Relaxed structures: LaSbO4

In LaSbO4, every Sb atom was replaced by P, As or Nb. Each began in the structure of LaSbO4, and the atoms and the lattice relaxed within its symmetry.

LaPO4 (I41/a), relaxed in PBEsol (Quantum ESPRESSO):
{"group": "I4_1/a", "origin": 2, "cell": {"a": 4.981, "c": 11.812}, "sites": [["La", "4b", 0, 0.25, 0.625], ["O", "16f", 0.1052, 0.0113, 0.1972], ["P", "4a", 0, 0.25, 0.125]]}

LaAsO4 (I41/a), relaxed in HSE06 (VASP):
{"group": "I4_1/a", "origin": 2, "cell": {"a": 5.187, "c": 11.855}, "sites": [["As", "4a", 0, 0.25, 0.125], ["La", "4b", 0, 0.25, 0.625], ["O", "16f", 0.1304, 0.0056, 0.2014]]}

LaAsO4 (I41/a), relaxed in PBEsol (Quantum ESPRESSO):
{"group": "I4_1/a", "origin": 2, "cell": {"a": 5.194, "c": 11.799}, "sites": [["As", "4a", 0, 0.25, 0.125], ["La", "4b", 0, 0.25, 0.625], ["O", "16f", 0.1355, 0.0038, 0.2032]]}

LaNbO4 (I41/a), relaxed in HSE06 (VASP):
{"group": "I4_1/a", "origin": 2, "cell": {"a": 5.391, "c": 11.622}, "sites": [["La", "4b", 0, 0.25, 0.625], ["Nb", "4a", 0, 0.25, 0.125], ["O", "16f", 0.1586, 0.0059, 0.2101]]}

LaAsO4 (I41/a), held on the lattice of LaSbO4, relaxed in HSE06 (VASP):
{"group": "I4_1/a", "origin": 2, "cell": {"a": 5.416, "c": 11.7}, "sites": [["As", "4a", 0, 0.25, 0.125], ["La", "4b", 0, 0.25, 0.625], ["O", "16f", 0.121, 0.0086, 0.2015]]}

LaAsO4 (I41/a), held on the lattice of LaSbO4, relaxed in PBEsol (Quantum ESPRESSO):
{"group": "I4_1/a", "origin": 2, "cell": {"a": 5.408, "c": 11.611}, "sites": [["As", "4a", 0, 0.25, 0.125], ["La", "4b", 0, 0.25, 0.625], ["O", "16f", 0.1278, 0.0063, 0.2032]]}

LaAsO4 (I41/a), held on the lattice of LaSbO4, relaxed in r2SCAN (VASP):
{"group": "I4_1/a", "origin": 2, "cell": {"a": 5.424, "c": 11.695}, "sites": [["As", "4a", 0, 0.25, 0.125], ["La", "4b", 0, 0.25, 0.625], ["O", "16f", 0.122, 0.0086, 0.2019]]}
